Relaxed structures from a DFT study of these cases:
- the B-F pair (interstitial B and F on Cu's site) in Cu (Fm-3m); 108-site supercell
- interstitial B in Cu (Fm-3m); 108-site supercell
- F on Cu's site in Cu (Fm-3m); 108-site supercell

They can include metastable forms, forms that only their symmetry keeps from distorting, and reference structures, such as a clean host or a free molecule. Many lattices were held, and may come from another functional. Learned potentials proposed many of the starting structures, and made any amorphous part.

A supercell with interstitial B and F in place of Cu (1 B, 107 Cu and 1 F atoms), relaxed in r2SCAN:
109
Lattice="0 0 10.7158 10.7158 0 0 0 10.7158 0" pbc="T T T"
Cu 3.607 10.681 0.017
Cu 10.712 1.612 1.792
Cu 3.622 1.761 1.817
Cu 7.126 1.763 1.791
B 0.026 3.546 1.766
Cu 1.96 3.576 1.792
Cu 5.362 3.57 1.788
Cu 8.79 3.576 1.79
Cu 3.606 5.384 1.79
Cu 7.116 5.385 1.79
Cu 10.711 5.497 1.79
Cu 1.809 7.162 1.791
Cu 5.359 7.158 1.79
Cu 8.902 7.172 1.79
Cu 0.002 8.926 1.788
Cu 3.582 8.925 1.792
Cu 7.129 8.929 1.79
Cu 1.811 10.666 1.817
Cu 5.362 10.706 1.792
Cu 8.903 10.682 1.79
Cu 1.795 1.777 3.572
Cu 5.375 1.774 3.596
Cu 8.91 1.774 3.593
Cu 3.606 3.573 3.601
Cu 7.118 3.577 3.598
Cu 1.798 5.377 3.593
Cu 5.363 5.372 3.586
Cu 8.918 5.37 3.583
Cu 3.581 7.147 3.579
Cu 7.138 7.15 3.581
Cu 10.711 7.17 3.598
Cu 1.798 8.913 3.596
Cu 5.36 8.928 3.584
Cu 8.916 8.925 3.586
Cu 3.581 10.707 3.583
Cu 7.14 10.707 3.579
Cu 10.714 10.681 3.601
Cu 10.712 3.576 3.716
Cu 3.58 1.779 5.36
Cu 7.137 1.781 5.367
Cu 10.713 1.762 5.377
Cu 1.81 3.575 5.377
Cu 5.36 3.576 5.371
Cu 8.903 3.577 5.386
Cu 3.581 5.365 5.362
Cu 7.138 5.369 5.362
Cu 10.711 5.385 5.386
Cu 1.791 7.15 5.367
Cu 5.358 7.151 5.364
Cu 8.919 7.15 5.362
Cu 3.579 8.928 5.364
Cu 7.136 8.929 5.364
Cu 10.711 8.928 5.371
Cu 1.793 10.707 5.36
Cu 5.36 10.709 5.364
Cu 8.922 10.707 5.362
Cu 1.793 1.779 7.124
Cu 5.365 1.779 7.138
Cu 8.909 1.775 7.13
Cu 0.001 3.571 7.141
Cu 3.581 3.578 7.139
Cu 7.13 3.577 7.141
Cu 1.797 5.378 7.13
Cu 5.359 5.371 7.14
Cu 8.914 5.374 7.136
Cu 3.577 7.149 7.143
Cu 7.135 7.153 7.14
Cu 10.71 7.158 7.141
Cu 1.793 8.923 7.138
Cu 5.356 8.932 7.145
Cu 8.917 8.929 7.14
Cu 3.576 10.712 7.143
Cu 7.138 10.71 7.143
Cu 10.71 10.706 7.139
Cu 3.622 1.799 8.887
Cu 7.142 1.781 8.924
Cu 10.679 1.766 8.882
Cu 1.806 3.609 8.882
Cu 5.365 3.58 8.919
Cu 8.898 3.579 8.895
Cu 3.581 5.367 8.922
Cu 7.137 5.369 8.918
Cu 10.709 5.389 8.895
Cu 1.791 7.146 8.924
Cu 5.357 7.151 8.922
Cu 8.919 7.15 8.918
Cu 3.576 8.929 8.929
Cu 7.137 8.931 8.922
Cu 10.708 8.923 8.919
Cu 1.773 10.666 8.887
Cu 5.359 10.712 8.929
Cu 8.921 10.707 8.922
F 1.988 1.584 10.366
Cu 10.698 3.589 10.546
Cu 5.372 1.778 10.711
Cu 8.927 1.778 10.71
Cu 3.628 3.605 10.697
Cu 7.124 3.576 10.694
Cu 1.794 5.361 10.71
Cu 5.374 5.381 10.705
Cu 8.904 5.384 10.704
Cu 3.578 7.145 10.711
Cu 7.133 7.155 10.71
Cu 10.711 7.164 10.694
Cu 1.794 8.916 10.711
Cu 5.363 8.925 10.708
Cu 8.907 8.914 10.705
Cu 7.143 10.709 10.711
Cu 10.683 10.66 10.697

A supercell with interstitial B and F in place of Cu (1 B, 107 Cu and 1 F atoms), relaxed in r2SCAN:
109
Lattice="0 0 10.7158 10.7158 0 0 0 10.7158 0" pbc="T T T"
Cu 1.826 1.746 0.016
Cu 8.89 1.746 0.016
Cu 5.358 1.781 0.005
Cu 1.826 5.398 0.016
Cu 5.358 5.363 0.005
Cu 8.89 5.398 0.016
Cu 3.588 7.16 0.009
Cu 7.128 7.16 0.009
Cu 1.791 8.93 0.005
Cu 5.358 8.93 0.003
Cu 8.924 8.93 0.005
Cu 3.588 10.699 0.009
Cu 7.128 10.699 0.009
B 0 3.572 0.908
Cu 0 1.746 1.813
Cu 3.582 1.78 1.8
Cu 7.133 1.78 1.8
Cu 1.826 3.572 1.813
Cu 5.358 3.572 1.794
Cu 8.89 3.572 1.813
Cu 0 5.398 1.813
Cu 3.582 5.364 1.8
Cu 7.133 5.364 1.8
Cu 5.358 7.149 1.792
Cu 1.792 7.154 1.8
Cu 8.924 7.154 1.8
Cu 0 8.93 1.794
Cu 3.577 8.93 1.792
Cu 7.139 8.93 1.792
Cu 1.792 10.705 1.8
Cu 5.358 10.711 1.792
Cu 8.924 10.705 1.8
Cu 1.8 1.772 3.595
Cu 5.358 1.778 3.578
Cu 8.916 1.772 3.595
Cu 0 3.572 3.603
Cu 3.587 3.572 3.588
Cu 7.129 3.572 3.588
Cu 1.8 5.372 3.595
Cu 5.358 5.366 3.578
Cu 8.916 5.372 3.595
Cu 0 7.159 3.588
Cu 3.58 7.152 3.574
Cu 7.136 7.152 3.574
Cu 1.794 8.93 3.578
Cu 5.358 8.93 3.578
Cu 8.922 8.93 3.578
Cu 0 10.701 3.588
Cu 3.58 10.708 3.574
Cu 7.136 10.708 3.574
Cu 0 1.775 5.35
Cu 3.584 1.774 5.357
Cu 7.131 1.774 5.357
Cu 1.797 3.572 5.35
Cu 5.358 3.572 5.354
Cu 8.919 3.572 5.35
Cu 0 5.369 5.35
Cu 3.584 5.37 5.357
Cu 7.131 5.37 5.357
Cu 1.798 7.156 5.357
Cu 5.358 7.152 5.36
Cu 8.918 7.156 5.357
Cu 0 8.93 5.354
Cu 3.58 8.93 5.36
Cu 7.136 8.93 5.36
Cu 1.798 10.703 5.357
Cu 5.358 10.708 5.36
Cu 8.918 10.703 5.357
Cu 1.797 1.775 7.126
Cu 5.358 1.776 7.145
Cu 8.919 1.775 7.126
Cu 0 3.572 7.116
Cu 3.603 3.572 7.111
Cu 7.113 3.572 7.111
Cu 1.797 5.369 7.126
Cu 5.358 5.367 7.145
Cu 8.919 5.369 7.126
Cu 0 7.175 7.111
Cu 3.579 7.151 7.143
Cu 7.137 7.151 7.143
Cu 1.796 8.93 7.145
Cu 5.358 8.93 7.144
Cu 8.92 8.93 7.145
Cu 0 10.685 7.111
Cu 3.579 10.709 7.143
Cu 7.137 10.709 7.143
Cu 0 1.681 8.841
Cu 1.891 3.572 8.841
Cu 8.824 3.572 8.841
Cu 0 5.463 8.841
Cu 3.582 1.771 8.934
Cu 7.134 1.771 8.934
Cu 5.358 3.572 8.923
Cu 3.582 5.373 8.934
Cu 7.134 5.373 8.934
Cu 1.801 7.154 8.934
Cu 5.358 7.151 8.93
Cu 8.915 7.154 8.934
Cu 0 8.93 8.923
Cu 3.579 8.93 8.93
Cu 7.137 8.93 8.93
Cu 1.801 10.706 8.934
Cu 5.358 10.709 8.93
Cu 8.915 10.706 8.934
F 0 3.572 10.201
Cu 3.582 3.572 10.713
Cu 7.133 3.572 10.713
Cu 0 7.154 10.713
Cu 0 10.705 10.713
